Relaxed structures from a DFT study of these cases:
- a Si dangling bond (backed by two Si and one Ge) with N in place of the Si near the interface of HfO2/SiO2 on Si0.75Ge0.25(001) strained to Si
- a Si dangling bond (backed by two Si and one Ge) near the interface of HfO2/SiO2 on Si0.75Ge0.25(001) strained to Si

They can include metastable forms and reference structures, such as a clean host or a free molecule. Learned potentials proposed many of the starting structures, and made any amorphous part.

A periodic cell (Ge22H3Hf33NO130Si99), relaxed in HSE06:
288
Lattice="10.8885 0 0 0 10.8885 0 1.0626 -0.3853 38.1647" pbc="T T T"
O 2.817 2.751 0.114
Si 4.024 3.842 0.249
O 8.287 8.127 0.161
Si 9.455 9.255 0.225
Si 1.572 1.731 0.344
Si 1.972 7.049 0.305
Si 4.037 9.38 0.3
Si 7.181 6.972 0.417
Si 7.47 1.786 0.512
Si 9.102 3.55 0.514
Si 0.216 8.117 1.52
Ge 2.795 0.042 1.565
Si 5.644 2.751 1.636
Ge 5.553 8.162 1.642
Si 8.481 0.032 1.653
Si 3.038 5.492 1.651
Ge 10.921 2.732 1.777
Ge 8.268 5.373 1.754
Si 4.259 1.354 2.962
Ge 1.52 4.197 3.006
Si 9.776 6.772 2.978
Si 1.484 9.507 2.987
Ge 6.979 9.597 2.983
Si 4.301 6.79 3.125
Si 9.73 1.275 3.19
Si 6.879 4.075 3.153
Si 5.568 0.015 4.394
Ge 2.889 2.717 4.368
Si 8.309 2.696 4.439
Si 0.161 5.485 4.448
Ge 8.36 8.14 4.356
Si 2.877 8.186 4.38
Si 5.611 5.454 4.528
Si 0.219 10.825 4.483
Si 6.932 1.348 5.756
Si 1.543 1.351 5.818
Si 4.216 4.086 5.79
Si 9.693 4.077 5.797
Si 1.529 6.84 5.753
Si 7.001 6.812 5.837
Si 4.239 9.525 5.798
Si 9.696 9.502 5.778
Ge 8.308 -0.016 7.137
Ge 5.567 2.695 7.147
Si 2.912 0.028 7.187
Si 11.053 2.712 7.177
Ge 2.86 5.463 7.157
Si 8.366 5.455 7.185
Ge 11.024 8.127 7.164
Si 5.612 8.16 7.188
Si 9.677 1.352 8.534
Ge 6.952 4.096 8.547
Si 4.242 1.364 8.596
Si 1.498 4.101 8.551
Si 4.27 6.769 8.563
Si 9.691 6.783 8.603
Ge 1.496 9.549 8.553
Si 6.965 9.516 8.564
Si 5.643 0.011 9.923
Si 10.947 -0.023 9.928
Si 2.903 2.804 9.906
Ge 2.896 8.138 9.934
Si 8.326 8.166 9.937
Ge 8.312 2.688 9.964
Si 5.572 5.399 9.975
Si 11.052 5.431 9.963
Si 1.472 1.411 11.081
Si 6.966 6.777 11.246
Si 4.306 9.531 11.235
Si 9.664 4.099 11.304
Si 1.518 6.784 11.345
Si 6.936 1.332 11.396
Si 4.257 4.052 11.444
Si 9.603 9.524 11.402
Ge 2.885 0.112 12.402
Ge 11.017 2.636 12.556
Ge 5.624 8.13 12.642
Ge 8.271 5.447 12.701
Si 11.052 8.168 12.69
Si 8.19 -0.035 12.844
Si 2.945 5.545 12.751
Si 5.575 2.58 12.866
Si 1.612 9.638 13.813
Ge 1.587 4.005 13.9
Si 9.687 1.297 14.057
Si 9.664 6.865 14.07
Si 4.265 0.947 14.151
Si 6.913 4.062 14.17
Si 4.249 6.971 14.193
Ge 6.647 9.549 14.351
N 4.792 10.253 14.848
Si 3.458 9.057 15.148
Si 10.885 5.194 15.206
Si 0.496 0.181 15.259
Si 2.69 2.372 15.25
Si 8.669 2.964 15.314
Si 5.817 5.759 15.457
O 1.473 1.4 15.734
Si 8.161 7.88 15.678
O 9.776 4.098 15.766
O 7.065 6.709 15.929
H 0.764 5.815 16.304
O 3.104 3.216 16.574
O 8.164 2.183 16.659
O 2.731 9.006 16.669
O 11.204 10.228 16.657
O 5.088 5.399 16.868
O 8.934 8.079 17.117
Si 1.404 9.412 17.56
O 6.481 3.55 18.038
Si 2.609 3.348 18.107
O 10.097 5.912 18.14
O 0.517 8.173 18.146
Si 7.87 2.725 18.151
O 1.09 3.956 18.2
Si 5.313 4.641 18.268
Si 9.925 7.513 18.29
O 9.236 3.49 18.614
O 2.688 1.884 18.753
O 3.83 4.197 18.779
Si 10.532 4.482 18.781
O 1.956 10.256 18.827
O 7.484 1.522 19.132
O 5.947 5.563 19.441
Si 2.066 0.738 19.681
O 9.214 7.806 19.746
O 0.566 1.256 20.046
O 6.672 10.093 20.126
Si 7.543 0.559 20.412
O 10.746 4.702 20.355
O 9.132 0.257 20.622
O 2.925 0.564 21.031
Si 6.39 5.188 20.955
Si 10.401 1.03 21.221
O 7.836 4.546 21.24
Si 9.259 7.998 21.355
Hf 6.012 8.804 21.444
O 5.288 4.164 21.593
O 6.377 6.662 21.649
O 7.077 1.224 21.798
O 3.262 5.772 21.83
O 10.379 8.971 21.817
Hf 9.736 4.469 21.969
O 4.167 8.242 22.033
O 10.044 2.418 22.058
O 7.882 8.545 22.133
O 9.349 6.577 22.191
O 2.865 3.158 22.328
O 1.574 7.718 22.325
Si 3.899 4.38 22.352
O 11.072 0.297 22.503
Si 3.036 7.203 22.532
O 5.449 10.257 22.738
Hf 3.145 1.049 22.934
O 11.295 4.811 23.302
Hf 0.727 9.254 23.313
Hf 7.602 6.638 23.453
O 2.626 9.971 23.452
Hf 6.594 0.859 23.686
O 4.902 1.941 23.732
O 1.603 1.835 23.89
O 3.858 4.611 24.006
O 6.491 5.022 23.98
Hf 10.452 1.559 24.112
O 8.873 4.876 24.086
O 8.421 1.992 24.165
O 3.375 7.223 24.204
O 5.909 7.618 24.189
Hf 1.862 3.844 24.337
Hf 4.47 9.201 24.286
O 11.479 7.839 24.832
Hf 10.442 6.041 24.882
O 8.741 7.443 24.923
O 10.661 10.627 24.899
Hf 5.064 5.931 25.143
O 6.235 10.165 25.058
O 3.728 0.345 25.238
Hf 7.517 3.62 25.171
O 11.017 3.079 25.42
O 1.392 5.495 25.612
O 6.588 1.69 25.686
Hf 4.552 2.198 25.869
O 2.729 3.019 26.054
O 5.604 4.021 26.085
Hf 2.177 7.324 26.174
O 3.728 8.783 26.186
O 6.71 6.282 26.487
O 3.774 6.032 26.665
O 8.627 9.771 26.675
O 9.796 6.002 26.755
Hf 6.846 -0.239 26.917
Hf 8.318 7.584 26.929
O 1.474 0.78 27.022
O 1.301 9.129 27.036
Hf 10.545 10.434 26.952
O 8.001 3.762 27.068
Hf 3.038 10.478 27.074
O 9.944 1.462 27.205
Hf 0.95 2.717 27.319
O 4.709 0.908 27.512
O 6.523 8.832 27.724
Hf 6.524 4.925 28.05
O 1.958 6.904 28.227
O 9.993 7.935 28.172
O 7.276 1.146 28.343
O 10.399 3.921 28.36
Hf 8.886 2.505 28.541
O 2.253 3.786 28.481
O 4.921 3.686 28.619
Hf 3.393 5.468 28.65
O 8.039 6.18 28.698
Hf 9.969 5.864 28.901
O 5.23 6.401 29.005
O 2.786 9.721 29.04
O 10.633 10.329 29.029
Hf 0.845 8.513 29.138
Hf 5.607 1.888 29.359
O 0.927 1.871 29.52
Hf 5.779 8.337 29.55
O 7.306 3.468 29.567
O 5.419 10.49 29.81
O 3.741 1.514 30.057
O 11.073 6.939 30.27
O 9.275 1.872 30.428
Hf 2.362 2.971 30.362
O 2.906 5.105 30.533
O 7.387 8.21 30.536
Hf 10.9 0.485 30.743
Hf 3.627 10.372 30.686
O 9.547 4.647 30.915
O 0.903 9.357 31.047
O 4.428 8.487 31.06
O 5.86 2.499 31.406
Hf 7.935 3.239 31.558
O 1.953 0.845 31.758
O 1.069 3.688 31.822
Si 10.588 4.493 32.129
Si 7.719 8.404 32.102
O 3.514 3.385 32.222
O 7.078 4.92 32.245
Hf 11.165 7.864 32.306
O 9.885 0.095 32.436
O 2.403 7.214 32.419
O 9.177 7.842 32.36
O 7.473 9.949 32.479
Hf 2.522 5.187 32.614
Si 4.834 2.598 32.674
O 7.82 1.703 32.791
O 11.246 5.81 32.774
O 6.514 7.587 32.918
O 3.219 9.838 32.862
O 4.255 1.117 33.035
Si 8.417 0.244 33.084
Si 2.747 0.472 33.148
O 4.736 5.951 33.099
Hf 4.061 7.951 33.125
O 9.779 3.581 33.236
Si 6.383 5.938 33.251
O 5.424 3.307 34.019
O 11.182 8.706 34.104
O 1.918 0.778 34.46
O 2.445 5.194 34.574
O 8.266 0.057 34.706
O 7.185 5.835 34.665
Si 9.982 3.42 34.896
O 3.424 7.598 34.98
O 11.507 2.873 35.241
O 8.794 2.485 35.425
O 9.625 4.893 35.44
O 9.261 7.445 35.415
O 3.482 2.514 35.499
Si 5.105 2.774 35.542
Si 10.754 8.12 35.535
Si 1.95 1.941 35.599
Si 8.482 6.044 35.629
Si 2.445 6.438 35.6
Si 7.804 1.226 35.717
O 6.193 1.551 35.659
O 11.829 6.969 35.883
O 5.43 3.749 36.81
O 10.8 9.179 36.796
O 1.852 1.238 37.052
O 2.837 5.856 37.07
O 7.857 5.97 37.123
O 8.103 0.764 37.225
H 5.752 9.571 37.26
H 10.653 3.594 37.356
O 3.977 7.909 37.996

A periodic cell (Ge22H3Hf33NO130Si99, charge -1, net moment 1 μB), relaxed in HSE06:
288
Lattice="10.8885 0 0 0 10.8885 0 1.0626 -0.3853 38.1647" pbc="T T T"
O 2.832 2.746 0.093
O 8.305 8.119 0.141
Si 9.467 9.252 0.225
Si 1.586 1.729 0.347
Si 4.035 3.839 0.25
Si 1.987 7.05 0.311
Si 4.054 9.377 0.302
Si 7.194 6.972 0.421
Si 7.482 1.784 0.518
Si 9.116 3.547 0.517
Si 0.231 8.119 1.522
Ge 2.81 0.04 1.565
Si 5.656 2.751 1.638
Ge 5.572 8.165 1.649
Si 8.497 0.029 1.653
Si 3.052 5.49 1.652
Ge 0.051 2.734 1.779
Ge 8.283 5.373 1.755
Si 4.273 1.353 2.964
Ge 1.539 4.194 3.012
Si 9.793 6.77 2.98
Si 1.499 9.506 2.991
Ge 7.003 9.596 2.991
Si 4.318 6.787 3.126
Si 9.747 1.273 3.19
Si 6.894 4.074 3.155
Si 5.59 0.018 4.392
Ge 2.909 2.716 4.377
Si 8.326 2.694 4.439
Ge 8.383 8.136 4.366
Si 2.894 8.184 4.381
Si 0.181 5.486 4.451
Si 5.628 5.454 4.533
Si 0.235 10.825 4.487
Si 1.563 1.348 5.823
Si 6.945 1.354 5.761
Si 4.235 4.088 5.801
Si 9.712 4.075 5.795
Si 1.546 6.841 5.759
Si 7.02 6.807 5.845
Si 4.266 9.522 5.79
Si 9.716 9.503 5.788
Ge 8.315 -0.018 7.139
Si 2.951 0.028 7.178
Ge 5.591 2.707 7.163
Si 11.069 2.711 7.178
Si 8.388 5.449 7.19
Ge 2.879 5.468 7.168
Ge 11.051 8.132 7.176
Si 5.628 8.158 7.191
Si 9.69 1.348 8.528
Ge 1.558 9.545 8.546
Si 4.267 1.365 8.604
Si 1.517 4.097 8.556
Ge 6.978 4.102 8.572
Si 4.296 6.767 8.578
Si 9.707 6.782 8.605
Si 6.972 9.516 8.571
Si 5.656 0.012 9.943
Si 10.994 -0.027 9.883
Si 2.926 2.804 9.913
Si 8.334 8.161 9.934
Ge 8.323 2.667 9.98
Si 5.601 5.413 10.004
Si 11.073 5.433 9.963
Ge 2.943 8.145 9.962
Si 1.479 1.412 11.068
Si 9.672 4.103 11.294
Si 1.552 6.777 11.346
Si 6.955 6.83 11.293
Si 4.332 9.548 11.289
Si 9.666 9.521 11.333
Si 6.966 1.301 11.43
Si 4.291 4.037 11.458
Ge 2.855 0.111 12.417
Ge 11.04 2.655 12.545
Ge 8.27 5.442 12.691
Si 11.05 8.149 12.661
Si 8.297 -0.088 12.796
Si 2.996 5.56 12.756
Ge 5.699 8.24 12.755
Si 5.565 2.531 12.901
Si 1.557 9.623 13.81
Ge 1.615 4.019 13.883
Si 9.701 1.312 14.026
Si 9.703 6.819 14.053
Si 4.186 0.931 14.204
Si 6.902 4.063 14.158
Si 4.252 7.026 14.208
Ge 6.872 9.64 14.442
N 4.556 10.313 14.98
Si 2.662 2.387 15.239
Si 10.908 5.169 15.184
Si 3.365 9.076 15.186
Si 0.474 0.196 15.261
Si 8.668 2.969 15.288
Si 5.829 5.792 15.431
Si 8.229 7.863 15.614
O 1.45 1.414 15.752
O 9.793 4.081 15.761
O 7.086 6.731 15.89
H 0.764 5.788 16.301
O 8.167 2.197 16.647
O 3.09 3.232 16.569
O 2.631 8.924 16.703
O 11.162 10.247 16.669
O 5.125 5.411 16.861
O 8.936 8.062 17.104
Si 1.344 9.413 17.574
Si 7.876 2.723 18.137
Si 2.614 3.362 18.097
O 6.488 3.551 18.071
O 1.095 3.964 18.221
O 10.087 5.909 18.161
O 11.35 8.203 18.222
Si 5.322 4.652 18.253
Si 9.887 7.509 18.293
O 9.241 3.478 18.631
O 2.696 1.907 18.77
O 3.838 4.213 18.77
Si 10.531 4.479 18.778
O 1.923 10.274 18.829
O 7.498 1.513 19.121
O 5.942 5.573 19.444
Si 2.054 0.754 19.667
O 9.157 7.784 19.758
O 0.561 1.286 20.054
O 6.675 10.091 20.13
Si 7.543 0.561 20.402
O 10.738 4.695 20.363
O 9.129 0.255 20.638
O 2.91 0.566 21.027
Si 6.376 5.184 20.95
Si 10.399 1.035 21.22
O 7.822 4.549 21.259
Si 9.237 7.988 21.357
Hf 6.006 8.794 21.426
O 5.277 4.159 21.595
O 6.357 6.653 21.662
O 7.067 1.226 21.79
O 3.252 5.771 21.834
O 10.354 8.963 21.827
Hf 9.727 4.467 21.961
O 10.034 2.413 22.073
O 4.164 8.24 22.061
O 7.86 8.533 22.147
O 9.34 6.573 22.209
O 2.847 3.16 22.331
Si 3.887 4.377 22.35
O 1.566 7.719 22.323
O 11.074 0.295 22.499
Si 3.025 7.199 22.536
O 5.452 10.243 22.73
Hf 3.125 1.046 22.919
O 11.283 4.81 23.307
Hf 0.715 9.252 23.306
Hf 7.586 6.625 23.453
O 2.617 9.97 23.453
Hf 6.583 0.853 23.671
O 4.887 1.928 23.724
O 1.593 1.833 23.894
O 3.847 4.603 24.007
O 6.476 5.008 23.987
Hf 10.442 1.556 24.107
O 8.86 4.869 24.101
O 8.41 1.983 24.169
O 3.358 7.212 24.21
O 5.895 7.602 24.208
Hf 1.849 3.841 24.335
Hf 4.464 9.191 24.275
O 11.468 7.838 24.83
Hf 10.429 6.04 24.877
O 8.725 7.437 24.927
O 10.65 10.623 24.897
Hf 5.051 5.921 25.148
O 6.225 10.159 25.052
O 3.718 0.339 25.245
Hf 7.507 3.612 25.172
O 11.006 3.073 25.422
O 1.378 5.492 25.614
O 6.574 1.683 25.681
Hf 4.539 2.189 25.86
O 2.718 3.016 26.055
O 5.593 4.012 26.096
Hf 2.165 7.32 26.17
O 3.717 8.777 26.182
O 6.7 6.274 26.495
O 3.761 6.026 26.669
O 8.618 9.767 26.675
O 9.787 6.001 26.756
Hf 6.836 -0.24 26.907
Hf 8.307 7.579 26.927
Hf 10.537 10.429 26.948
O 1.466 0.775 27.023
O 1.291 9.125 27.036
O 7.991 3.755 27.071
Hf 3.031 10.472 27.07
O 9.936 1.456 27.206
Hf 0.943 2.713 27.315
O 4.7 0.908 27.513
O 6.509 8.833 27.722
Hf 6.515 4.918 28.054
O 1.949 6.902 28.227
O 9.983 7.933 28.173
O 7.267 1.142 28.339
O 10.392 3.916 28.358
Hf 8.879 2.5 28.54
O 2.244 3.785 28.481
O 4.912 3.687 28.634
Hf 3.385 5.467 28.651
O 8.031 6.173 28.702
Hf 9.962 5.86 28.898
O 5.221 6.401 29.006
O 2.78 9.715 29.04
O 10.627 10.326 29.029
Hf 0.837 8.509 29.137
Hf 5.599 1.882 29.359
O 0.922 1.868 29.521
Hf 5.771 8.337 29.548
O 7.301 3.462 29.569
O 5.412 10.49 29.814
O 3.733 1.51 30.056
O 11.067 6.934 30.268
O 9.27 1.867 30.427
Hf 2.359 2.97 30.361
O 2.898 5.103 30.535
O 7.381 8.211 30.533
Hf 10.895 0.482 30.742
Hf 3.618 10.369 30.686
O 9.545 4.641 30.914
O 0.899 9.353 31.046
O 4.422 8.484 31.059
O 5.855 2.494 31.405
Hf 7.931 3.235 31.559
O 1.949 0.839 31.758
O 1.066 3.681 31.823
Si 10.585 4.487 32.129
Si 7.717 8.401 32.099
O 3.512 3.382 32.221
O 7.075 4.917 32.243
Hf 11.163 7.86 32.307
O 9.882 0.092 32.435
O 2.401 7.209 32.418
O 9.175 7.837 32.352
O 7.472 9.945 32.479
Hf 2.519 5.182 32.617
Si 4.831 2.594 32.675
O 7.817 1.697 32.787
O 11.244 5.805 32.772
O 6.512 7.583 32.915
O 3.215 9.833 32.861
O 4.251 1.111 33.029
Si 8.415 0.24 33.087
Si 2.743 0.467 33.149
O 4.736 5.948 33.099
Hf 4.057 7.947 33.126
O 9.775 3.576 33.235
Si 6.383 5.934 33.252
O 5.425 3.301 34.016
O 11.179 8.705 34.099
O 1.917 0.775 34.461
O 2.448 5.193 34.574
O 8.265 0.055 34.706
O 7.187 5.834 34.663
Si 9.983 3.417 34.898
O 3.421 7.597 34.976
O 11.509 2.869 35.234
O 8.793 2.481 35.418
O 9.625 4.892 35.434
O 9.261 7.444 35.405
O 3.483 2.512 35.487
Si 5.107 2.771 35.545
Si 10.753 8.12 35.534
Si 1.952 1.938 35.602
Si 8.483 6.043 35.632
Si 2.445 6.436 35.605
Si 7.804 1.223 35.723
O 6.194 1.546 35.655
O 11.826 6.963 35.869
O 5.436 3.75 36.803
O 10.809 9.179 36.789
O 1.86 1.235 37.051
O 2.838 5.859 37.071
O 7.861 5.971 37.123
O 8.11 0.764 37.226
H 5.766 9.564 37.258
H 10.656 3.584 37.351
O 4 7.9 37.987

A periodic cell (Ge22H3Hf33NO130Si99, charge -2), relaxed in HSE06:
288
Lattice="10.8885 0 0 0 10.8885 0 1.0626 -0.3853 38.1647" pbc="T T T"
O 2.847 2.742 0.069
O 8.32 8.116 0.118
Si 4.046 3.839 0.248
Si 9.48 9.252 0.223
Si 1.601 1.729 0.347
Si 2.001 7.052 0.313
Si 4.068 9.376 0.302
Si 7.207 6.975 0.422
Si 7.494 1.784 0.52
Si 9.129 3.547 0.515
Si 0.244 8.123 1.52
Ge 2.824 0.039 1.565
Si 8.513 0.029 1.65
Si 5.669 2.754 1.636
Si 3.067 5.49 1.649
Ge 5.589 8.17 1.651
Ge 0.068 2.739 1.778
Ge 8.298 5.376 1.752
Si 4.289 1.355 2.964
Ge 1.558 4.195 3.015
Si 9.809 6.772 2.98
Si 1.514 9.507 2.992
Ge 7.026 9.597 2.995
Si 4.335 6.786 3.125
Si 9.765 1.273 3.186
Si 6.91 4.076 3.154
Si 5.613 0.023 4.389
Ge 2.929 2.719 4.382
Si 8.343 2.694 4.436
Ge 8.404 8.136 4.373
Si 2.911 8.184 4.38
Si 0.2 5.49 4.451
Si 5.646 5.455 4.534
Si 0.252 10.827 4.489
Si 1.583 1.347 5.825
Si 6.963 1.361 5.765
Si 4.254 4.093 5.807
Si 9.732 4.074 5.791
Si 1.564 6.843 5.765
Si 7.039 6.806 5.849
Si 4.292 9.523 5.78
Si 9.736 9.506 5.795
Ge 8.329 -0.017 7.142
Si 2.987 0.032 7.168
Si 0.2 2.712 7.178
Ge 5.615 2.719 7.175
Si 8.41 5.444 7.19
Ge 2.899 5.472 7.177
Ge 11.076 8.138 7.186
Si 5.645 8.159 7.191
Si 9.709 1.348 8.526
Ge 1.612 9.547 8.539
Si 4.29 1.367 8.61
Si 1.538 4.094 8.561
Ge 7.004 4.111 8.592
Si 4.322 6.769 8.589
Si 9.722 6.781 8.604
Si 6.981 9.518 8.575
Si 11.042 -0.024 9.853
Si 2.951 2.806 9.923
Si 8.34 8.156 9.928
Si 5.673 0.016 9.957
Ge 8.337 2.653 9.992
Si 5.629 5.431 10.029
Si 11.094 5.436 9.961
Ge 2.985 8.154 9.982
Si 1.5 1.411 11.073
Si 9.682 4.109 11.285
Si 1.584 6.775 11.344
Si 6.943 6.883 11.338
Si 9.716 9.518 11.269
Si 4.366 9.556 11.329
Si 6.998 1.275 11.458
Si 4.329 4.026 11.472
Ge 2.853 0.099 12.44
Ge 11.059 2.671 12.54
Si 11.043 8.135 12.629
Ge 8.275 5.447 12.679
Si 3.047 5.58 12.753
Si 8.371 10.741 12.755
Si 5.568 2.489 12.938
Ge 5.782 8.355 12.859
Si 1.508 9.608 13.803
Ge 1.635 4.049 13.861
Si 9.701 1.317 13.991
Si 9.716 6.806 14.044
Si 6.9 4.073 14.146
Si 4.262 7.079 14.213
Si 4.119 0.915 14.279
Ge 7.009 9.828 14.549
Si 2.628 2.416 15.231
Si 10.917 5.166 15.16
Si 3.247 9.06 15.238
N 4.255 10.402 15.209
Si 0.456 0.22 15.255
Si 8.669 2.976 15.259
Si 5.846 5.834 15.402
Si 8.253 7.914 15.548
O 1.399 1.464 15.757
O 9.807 4.072 15.75
O 7.092 6.786 15.845
H 0.759 5.777 16.294
O 8.171 2.22 16.639
O 3.07 3.262 16.566
O 2.503 8.782 16.735
O 11.138 10.276 16.677
O 5.167 5.429 16.849
O 8.922 8.07 17.088
Si 1.282 9.41 17.587
Si 7.879 2.733 18.122
Si 2.612 3.392 18.089
O 6.487 3.554 18.106
O 1.092 3.989 18.24
Si 5.328 4.67 18.235
O 10.07 5.929 18.176
Si 9.83 7.526 18.293
O 11.266 8.266 18.319
O 9.237 3.489 18.645
O 2.696 1.945 18.788
O 3.841 4.244 18.759
Si 10.523 4.498 18.77
O 1.922 10.295 18.808
O 7.517 1.513 19.111
O 5.937 5.591 19.444
Si 2.047 0.769 19.641
O 9.076 7.769 19.77
O 11.44 1.295 20.045
O 6.673 10.095 20.13
Si 7.54 0.568 20.388
O 10.726 4.71 20.366
O 9.12 0.25 20.654
Si 6.362 5.186 20.941
O 2.895 0.572 21.014
Si 10.396 1.037 21.21
O 7.805 4.554 21.273
Si 9.207 7.983 21.358
Hf 5.998 8.788 21.404
O 5.263 4.159 21.59
O 6.338 6.649 21.671
O 7.053 1.233 21.778
O 3.238 5.772 21.832
O 10.328 8.957 21.831
Hf 9.714 4.468 21.948
O 10.03 2.412 22.073
O 4.158 8.241 22.076
O 9.326 6.573 22.225
O 7.835 8.529 22.163
O 2.829 3.164 22.326
Si 3.874 4.377 22.341
O 1.557 7.723 22.315
O 11.076 0.295 22.489
Si 3.012 7.198 22.534
O 5.448 10.235 22.719
Hf 3.105 1.045 22.896
O 11.267 4.81 23.307
Hf 0.701 9.253 23.294
O 2.606 9.973 23.449
Hf 7.567 6.616 23.451
Hf 6.57 0.85 23.652
O 4.869 1.919 23.713
O 1.582 1.834 23.891
O 3.835 4.599 24.002
O 6.46 4.997 23.99
Hf 10.432 1.556 24.094
O 8.844 4.866 24.111
O 8.399 1.979 24.165
O 3.339 7.206 24.209
O 5.879 7.591 24.221
Hf 1.836 3.84 24.327
Hf 4.456 9.185 24.262
O 11.455 7.84 24.824
Hf 10.414 6.042 24.868
O 8.709 7.436 24.927
O 10.637 10.623 24.89
O 6.216 10.155 25.042
Hf 5.037 5.913 25.148
O 3.709 0.333 25.249
Hf 7.497 3.607 25.169
O 10.995 3.068 25.418
O 1.363 5.491 25.61
O 6.559 1.678 25.671
Hf 4.525 2.182 25.846
O 2.707 3.016 26.051
O 5.58 4.006 26.102
Hf 2.152 7.319 26.161
O 3.705 8.773 26.176
O 6.688 6.27 26.497
O 3.746 6.022 26.667
O 8.608 9.766 26.671
O 9.777 6.002 26.752
Hf 6.827 -0.238 26.893
Hf 8.296 7.576 26.922
Hf 10.528 10.428 26.939
O 1.458 0.772 27.02
O 1.281 9.123 27.032
O 7.981 3.751 27.069
Hf 3.024 10.468 27.065
O 9.929 1.454 27.204
Hf 0.936 2.711 27.308
O 4.691 0.911 27.51
O 6.495 8.837 27.715
Hf 6.505 4.915 28.053
O 1.938 6.902 28.223
O 9.972 7.934 28.171
O 7.258 1.141 28.331
O 10.384 3.914 28.352
Hf 8.871 2.498 28.535
O 2.234 3.787 28.476
O 4.901 3.691 28.643
Hf 3.375 5.469 28.648
O 8.023 6.168 28.702
Hf 9.955 5.859 28.892
O 5.212 6.404 29.003
O 2.774 9.712 29.037
O 10.619 10.326 29.024
Hf 0.827 8.507 29.131
Hf 5.591 1.88 29.354
O 0.917 1.867 29.519
Hf 5.763 8.34 29.542
O 7.294 3.459 29.566
O 5.405 10.492 29.813
O 3.725 1.508 30.051
O 11.06 6.931 30.262
O 9.264 1.864 30.421
Hf 2.354 2.971 30.356
O 2.888 5.104 30.532
O 7.374 8.215 30.526
Hf 10.89 0.48 30.737
Hf 3.609 10.368 30.684
O 9.541 4.637 30.91
O 0.893 9.35 31.04
O 4.416 8.485 31.054
O 5.85 2.491 31.4
Hf 7.926 3.233 31.556
O 1.943 0.834 31.755
O 1.062 3.676 31.82
Si 10.58 4.482 32.126
Si 7.713 8.4 32.092
O 3.509 3.381 32.215
O 7.072 4.916 32.236
O 9.171 7.835 32.341
Hf 11.16 7.857 32.304
O 9.878 0.092 32.431
O 2.397 7.206 32.413
O 7.47 9.943 32.475
Hf 2.514 5.178 32.617
Si 4.827 2.591 32.671
O 7.812 1.694 32.779
O 11.241 5.801 32.766
O 6.51 7.582 32.907
O 3.21 9.831 32.857
O 4.247 1.107 33.019
Si 8.412 0.239 33.085
Si 2.739 0.465 33.147
O 4.735 5.947 33.094
Hf 4.054 7.944 33.123
O 9.772 3.573 33.231
Si 6.382 5.933 33.249
O 5.426 3.297 34.009
O 11.176 8.706 34.09
O 1.915 0.773 34.458
O 2.451 5.194 34.571
O 8.263 0.055 34.702
O 7.188 5.834 34.657
Si 9.983 3.416 34.898
O 3.419 7.597 34.969
O 11.511 2.868 35.223
O 8.791 2.48 35.407
O 9.625 4.893 35.425
O 9.261 7.444 35.39
O 3.484 2.513 35.471
Si 5.109 2.771 35.543
Si 10.753 8.121 35.53
O 6.194 1.543 35.647
Si 1.954 1.937 35.602
Si 8.484 6.045 35.632
Si 2.446 6.436 35.605
Si 7.805 1.221 35.725
O 11.823 6.958 35.851
O 5.443 3.754 36.792
O 10.818 9.18 36.779
O 1.868 1.236 37.047
O 2.84 5.864 37.068
O 7.864 5.975 37.119
O 8.117 0.765 37.223
H 10.658 3.575 37.342
H 5.777 9.562 37.254
O 4.019 7.895 37.976
